Relaxed point defects in Nb5Hf11N16 (I4mm)

Each is one defect in a periodic cell, named by the atoms that it adds and removes. Nearby atoms may have rearranged, and its site needn't be the most stable one. Unless it was free, the lattice is the bulk crystal's, which may come from another functional.

One N vacancy (Hf22N31Nb10), relaxed in r2SCAN:
63
Lattice="8.9751 0 0 0 -8.9751 0 0 0 -9.0535" pbc="T T T"
Nb 0 -6.836 -9.045
N 4.488 -4.488 -9.05
Nb 0 -2.139 -9.045
Nb 2.139 0 -9.045
Nb 6.836 0 -9.045
Nb 0 0 -6.908
Hf 2.214 -6.762 -6.812
Hf 6.762 -6.762 -6.812
N 0 -6.703 -6.762
N 4.488 -6.725 -6.828
Hf 0 -4.488 -6.811
N 2.25 -4.488 -6.828
N 6.725 -4.488 -6.828
N 0 -2.272 -6.762
Hf 2.214 -2.214 -6.812
N 4.488 -2.25 -6.828
Hf 6.762 -2.214 -6.812
N 2.272 0 -6.762
Hf 4.488 0 -6.811
N 6.703 0 -6.762
Hf 4.488 -4.488 -6.732
N 4.488 -4.488 -4.593
N 2.209 -6.766 -4.545
N 6.766 -6.766 -4.545
Hf 0 -6.719 -4.532
Nb 4.488 -6.733 -4.49
N 0 -4.488 -4.547
Nb 2.242 -4.488 -4.49
Nb 6.733 -4.488 -4.49
Hf 0 -2.256 -4.532
N 2.209 -2.209 -4.545
Nb 4.488 -2.242 -4.49
N 6.766 -2.209 -4.545
N 0 0 -4.513
Hf 2.256 0 -4.532
N 4.488 0 -4.547
Hf 6.719 0 -4.532
Nb 4.488 -4.488 -2.408
N 0 -6.726 -2.31
Hf 2.275 -6.7 -2.292
Hf 6.7 -6.7 -2.292
Hf 0 -4.488 -2.282
Hf 2.275 -2.275 -2.292
Hf 6.7 -2.275 -2.292
N 0 -2.25 -2.31
N 2.25 0 -2.31
Hf 4.488 0 -2.282
N 6.726 0 -2.31
N 4.488 -6.756 -2.217
N 2.219 -4.488 -2.217
N 6.756 -4.488 -2.217
N 4.488 -2.219 -2.217
Hf 0 0 -2.137
Hf 4.488 -6.762 -0.02
N 2.276 -6.699 -0.015
N 6.699 -6.699 -0.015
N 0 -4.488 -0.01
Hf 2.213 -4.488 -0.02
Hf 6.762 -4.488 -0.02
N 2.276 -2.276 -0.015
N 6.699 -2.276 -0.015
Hf 4.488 -2.213 -0.02
N 4.488 0 -0.01
